Relaxed structures: K2MgSnTe4

Films of K2MgSnTe4 with (100) faces were cut to different thicknesses. Each has the bulk's composition, and bare surfaces. The in-plane lattice was held at the bulk's, and all atoms relaxed.

K2MgSnTe4 (I-42m), relaxed in SOGGA (VASP):
{"group": "I-42m", "cell": {"a": 8.483, "c": 7.181}, "sites": [["K", "4c", 0, 0.5, 0], ["Mg", "2a", 0, 0, 0], ["Sn", "2b", 0, 0, 0.5], ["Te", "8i", 0.1798, 0.1798, 0.743]]}

The (100) surface of K2MgSnTe4 (I-42m), 4.3 Å film, relaxed in HSE06 (VASP):
8
Lattice="8.7486 0 0 0 7.3205 0 0 0 16.0455" pbc="T T F"
Te 2.78 1.771 6.618
Te 5.969 5.55 6.618
K 0 0 8.023
Sn 4.374 0 8.023
K 0 3.66 8.023
Mg 4.374 3.66 8.023
Te 5.969 1.771 9.427
Te 2.78 5.55 9.427

The (100) surface of K2MgSnTe4 (I-42m), 4.3 Å film, relaxed in PBEsol (GPAW):
8
Lattice="8.5332 0 0 0 7.2126 0 0 0 16.0455" pbc="T T F"
Te 2.686 1.748 6.581
Te 5.847 5.465 6.581
K 0 0 8.023
Sn 4.267 0 8.023
K 0 3.606 8.023
Mg 4.267 3.606 8.023
Te 5.847 1.748 9.464
Te 2.686 5.465 9.464

The (100) surface of K2MgSnTe4 (I-42m), 4.3 Å film, relaxed in r2SCAN (VASP):
8
Lattice="8.7347 0 0 0 7.321 0 0 0 16.0455" pbc="T T F"
Te 2.765 1.777 6.614
Te 5.97 5.544 6.614
K 0 0 8.023
Sn 4.367 0 8.023
K 0 3.661 8.023
Mg 4.367 3.661 8.023
Te 5.97 1.777 9.432
Te 2.765 5.544 9.432

The (100) surface of K2MgSnTe4 (I-42m), 4.3 Å film, relaxed in SOGGA (VASP):
8
Lattice="8.4848 0 0 0 7.1781 0 0 0 16.0455" pbc="T T F"
Te 2.673 1.74 6.566
Te 5.812 5.438 6.566
K 0 0 8.023
Sn 4.242 0 8.023
K 0 3.589 8.023
Mg 4.242 3.589 8.023
Te 5.812 1.74 9.48
Te 2.673 5.438 9.48

The (100) surface of K2MgSnTe4 (I-42m), 8.6 Å film, relaxed in HSE06 (VASP):
16
Lattice="8.7486 0 0 0 7.3205 0 0 0 20.3229" pbc="T T F"
Te 2.769 1.756 6.399
Te 5.98 5.564 6.399
Mg 4.374 3.66 7.75
Sn 4.374 0 7.774
K 0 0 8.206
K 0 3.66 8.234
Te 5.863 1.779 9.306
Te 2.886 5.541 9.306
Te 1.489 1.881 11.017
Te 7.26 5.44 11.017
K 4.374 0 12.089
K 4.374 3.66 12.117
Sn 0 3.66 12.549
Mg 0 0 12.573
Te 7.143 1.904 13.924
Te 1.606 5.416 13.924

The (100) surface of K2MgSnTe4 (I-42m), 8.6 Å film, relaxed in PBEsol (GPAW):
16
Lattice="8.5332 0 0 0 7.2126 0 0 0 20.3229" pbc="T T F"
Te 2.7 1.739 6.467
Te 5.833 5.474 6.467
Sn 4.267 0 7.909
Mg 4.267 3.606 7.893
K 0 0 8.165
K 0 3.606 8.172
Te 5.784 1.756 9.447
Te 2.749 5.457 9.447
Te 1.518 1.851 10.876
Te 7.016 5.362 10.876
K 4.267 0 12.151
K 4.267 3.606 12.158
Mg 0 0 12.43
Sn 0 3.606 12.414
Te 6.967 1.867 13.856
Te 1.567 5.345 13.856

The (100) surface of K2MgSnTe4 (I-42m), 8.6 Å film, relaxed in r2SCAN (VASP):
16
Lattice="8.7347 0 0 0 7.321 0 0 0 20.3229" pbc="T T F"
Te 2.757 1.759 6.41
Te 5.977 5.562 6.41
Sn 4.367 0 7.798
Mg 4.367 3.661 7.768
K 0 0 8.209
K 0 3.661 8.217
Te 5.867 1.79 9.332
Te 2.868 5.531 9.332
Te 1.5 1.87 10.991
Te 7.235 5.451 10.991
K 4.367 0 12.106
K 4.367 3.661 12.114
Sn 0 3.661 12.525
Mg 0 0 12.555
Te 7.125 1.901 13.913
Te 1.61 5.42 13.913

The (100) surface of K2MgSnTe4 (I-42m), 8.6 Å film, relaxed in SOGGA (VASP):
16
Lattice="8.4848 0 0 0 7.1781 0 0 0 20.3229" pbc="T T F"
Te 2.7 1.736 6.488
Te 5.785 5.442 6.488
Sn 4.242 0 7.956
Mg 4.242 3.589 7.953
K 0 0 8.141
K 0 3.589 8.145
Te 5.772 1.745 9.495
Te 2.713 5.433 9.495
Te 1.529 1.844 10.828
Te 6.955 5.334 10.828
K 4.242 0 12.178
K 4.242 3.589 12.182
Mg 0 0 12.37
Sn 0 3.589 12.367
Te 6.942 1.853 13.835
Te 1.542 5.325 13.835

The (100) surface of K2MgSnTe4 (I-42m), 12.8 Å film, relaxed in HSE06 (VASP):
24
Lattice="8.7486 0 0 0 7.3205 0 0 0 24.6004" pbc="T T F"
Te 2.809 1.761 6.378
Te 5.94 5.559 6.378
Sn 4.374 0 7.798
Mg 4.374 3.66 7.789
K 0 0 8.052
K 0 3.66 8.068
Te 5.875 1.77 9.326
Te 2.873 5.55 9.326
Te 1.52 1.889 10.819
Te 7.229 5.431 10.819
Mg 0 0 12.3
K 4.374 0 12.3
Sn 0 3.66 12.3
K 4.374 3.66 12.3
Te 7.229 1.889 13.782
Te 1.52 5.431 13.782
Te 2.873 1.77 15.274
Te 5.875 5.55 15.274
K 0 0 16.548
K 0 3.66 16.532
Sn 4.374 0 16.803
Mg 4.374 3.66 16.811
Te 5.94 1.761 18.222
Te 2.809 5.559 18.222

The (100) surface of K2MgSnTe4 (I-42m), 12.8 Å film, relaxed in PBEsol (GPAW):
24
Lattice="8.5332 0 0 0 7.2126 0 0 0 24.6004" pbc="T T F"
Te 2.73 1.743 6.487
Te 5.803 5.47 6.487
Sn 4.267 0 7.959
Mg 4.267 3.606 7.954
K 0 0 8.107
K 0 3.606 8.113
Te 5.795 1.75 9.492
Te 2.738 5.463 9.492
Te 1.53 1.854 10.79
Te 7.003 5.358 10.79
Mg 0 0 12.3
K 4.267 0 12.3
Sn 0 3.606 12.3
K 4.267 3.606 12.3
Te 7.003 1.854 13.811
Te 1.53 5.358 13.811
Te 2.738 1.75 15.108
Te 5.795 5.463 15.108
K 0 0 16.493
K 0 3.606 16.488
Sn 4.267 0 16.642
Mg 4.267 3.606 16.646
Te 5.803 1.743 18.113
Te 2.73 5.47 18.113

The (100) surface of K2MgSnTe4 (I-42m), 12.8 Å film, relaxed in r2SCAN (VASP):
24
Lattice="8.7347 0 0 0 7.321 0 0 0 24.6004" pbc="T T F"
Te 2.797 1.764 6.386
Te 5.938 5.557 6.386
Sn 4.367 0 7.818
Mg 4.367 3.661 7.802
K 0 0 8.065
K 0 3.661 8.071
Te 5.876 1.782 9.349
Te 2.858 5.539 9.349
Te 1.528 1.881 10.812
Te 7.207 5.44 10.812
Mg 0 0 12.3
K 4.367 0 12.3
Sn 0 3.661 12.3
K 4.367 3.661 12.3
Te 7.207 1.881 13.788
Te 1.528 5.44 13.788
Te 2.858 1.782 15.251
Te 5.876 5.539 15.251
K 0 0 16.535
K 0 3.661 16.529
Sn 4.367 0 16.782
Mg 4.367 3.661 16.799
Te 5.938 1.764 18.214
Te 2.797 5.557 18.214

The (100) surface of K2MgSnTe4 (I-42m), 12.8 Å film, relaxed in SOGGA (VASP):
24
Lattice="8.4848 0 0 0 7.1781 0 0 0 24.6004" pbc="T T F"
Te 2.725 1.739 6.522
Te 5.76 5.439 6.522
Sn 4.242 0 8.013
Mg 4.242 3.589 8.018
K 0 0 8.113
K 0 3.589 8.118
Te 5.783 1.742 9.545
Te 2.701 5.437 9.545
Te 1.531 1.844 10.781
Te 6.954 5.334 10.781
Mg 0 0 12.3
K 4.242 0 12.3
Sn 0 3.589 12.3
K 4.242 3.589 12.3
Te 6.954 1.844 13.82
Te 1.531 5.334 13.82
Te 2.701 1.742 15.055
Te 5.783 5.437 15.055
K 0 0 16.488
K 0 3.589 16.482
Sn 4.242 0 16.587
Mg 4.242 3.589 16.583
Te 5.76 1.739 18.078
Te 2.725 5.439 18.078

The (100) surface of K2MgSnTe4 (I-42m), 17.1 Å film, relaxed in HSE06 (VASP):
32
Lattice="8.7486 0 0 0 7.3205 0 0 0 28.8779" pbc="T T F"
Te 2.802 1.759 6.337
Te 5.946 5.562 6.337
Mg 4.374 3.66 7.735
Sn 4.374 0 7.752
K 0 0 8.032
K 0 3.66 8.045
Te 5.875 1.774 9.276
Te 2.874 5.547 9.276
Te 1.494 1.887 10.798
Te 7.255 5.433 10.798
K 4.374 0 12.189
K 4.374 3.66 12.184
Mg 0 0 12.316
Sn 0 3.66 12.306
Te 7.226 1.894 13.786
Te 1.523 5.426 13.786
Te 2.852 1.766 15.092
Te 5.897 5.554 15.092
Sn 4.374 0 16.572
Mg 4.374 3.66 16.562
K 0 0 16.694
K 0 3.66 16.689
Te 5.868 1.773 18.08
Te 2.88 5.548 18.08
Te 1.5 1.887 19.602
Te 7.248 5.434 19.602
K 4.374 0 20.833
K 4.374 3.66 20.845
Mg 0 0 21.143
Sn 0 3.66 21.126
Te 7.177 1.901 22.541
Te 1.572 5.419 22.541

The (100) surface of K2MgSnTe4 (I-42m), 17.1 Å film, relaxed in PBEsol (GPAW):
32
Lattice="8.5332 0 0 0 7.2126 0 0 0 28.8779" pbc="T T F"
Te 2.725 1.742 6.489
Te 5.808 5.471 6.489
Mg 4.267 3.606 7.947
Sn 4.267 0 7.956
K 0 0 8.118
K 0 3.606 8.124
Te 5.796 1.752 9.487
Te 2.738 5.461 9.487
Te 1.511 1.853 10.807
Te 7.022 5.36 10.807
Mg 0 0 12.342
K 4.267 0 12.267
Sn 0 3.606 12.336
K 4.267 3.606 12.261
Te 6.999 1.857 13.844
Te 1.534 5.355 13.844
Te 2.732 1.749 15.034
Te 5.801 5.464 15.034
Sn 4.267 0 16.542
Mg 4.267 3.606 16.536
K 0 0 16.617
K 0 3.606 16.611
Te 5.778 1.753 18.071
Te 2.755 5.459 18.071
Te 1.529 1.854 19.391
Te 7.004 5.358 19.391
K 4.267 0 20.754
K 4.267 3.606 20.76
Mg 0 0 20.93
Sn 0 3.606 20.922
Te 6.992 1.865 22.389
Te 1.542 5.348 22.389

The (100) surface of K2MgSnTe4 (I-42m), 17.1 Å film, relaxed in r2SCAN (VASP):
32
Lattice="8.7347 0 0 0 7.321 0 0 0 28.8779" pbc="T T F"
Te 2.791 1.763 6.342
Te 5.944 5.558 6.342
Mg 4.367 3.661 7.749
Sn 4.367 0 7.768
K 0 0 8.035
K 0 3.661 8.042
Te 5.876 1.784 9.298
Te 2.859 5.537 9.298
Te 1.505 1.88 10.786
Te 7.23 5.442 10.786
K 4.367 0 12.199
K 4.367 3.661 12.194
Mg 0 0 12.307
Sn 0 3.661 12.299
Te 7.207 1.885 13.789
Te 1.527 5.436 13.789
Te 2.84 1.776 15.089
Te 5.895 5.545 15.089
Sn 4.367 0 16.578
Mg 4.367 3.661 16.571
K 0 0 16.684
K 0 3.661 16.678
Te 5.872 1.781 18.091
Te 2.862 5.54 18.091
Te 1.509 1.877 19.58
Te 7.226 5.444 19.58
K 4.367 0 20.836
K 4.367 3.661 20.843
Mg 0 0 21.129
Sn 0 3.661 21.11
Te 7.158 1.897 22.536
Te 1.577 5.424 22.536

The (100) surface of K2MgSnTe4 (I-42m), 17.1 Å film, relaxed in SOGGA (VASP):
32
Lattice="8.4848 0 0 0 7.1781 0 0 0 28.8779" pbc="T T F"
Te 2.72 1.739 6.538
Te 5.764 5.44 6.538
Sn 4.242 0 8.026
Mg 4.242 3.589 8.027
K 0 0 8.137
K 0 3.589 8.14
Te 5.783 1.743 9.555
Te 2.702 5.435 9.555
Te 1.515 1.844 10.811
Te 6.969 5.334 10.811
Mg 0 0 12.348
K 4.242 0 12.289
Sn 0 3.589 12.345
K 4.242 3.589 12.291
Te 6.949 1.845 13.86
Te 1.536 5.333 13.86
Te 2.706 1.744 15.018
Te 5.779 5.434 15.018
Sn 4.242 0 16.532
Mg 4.242 3.589 16.53
K 0 0 16.587
K 0 3.589 16.589
Te 5.758 1.745 18.067
Te 2.727 5.433 18.067
Te 1.541 1.846 19.323
Te 6.944 5.332 19.323
K 4.242 0 20.738
K 4.242 3.589 20.741
Mg 0 0 20.851
Sn 0 3.589 20.852
Te 6.963 1.851 22.339
Te 1.522 5.328 22.339
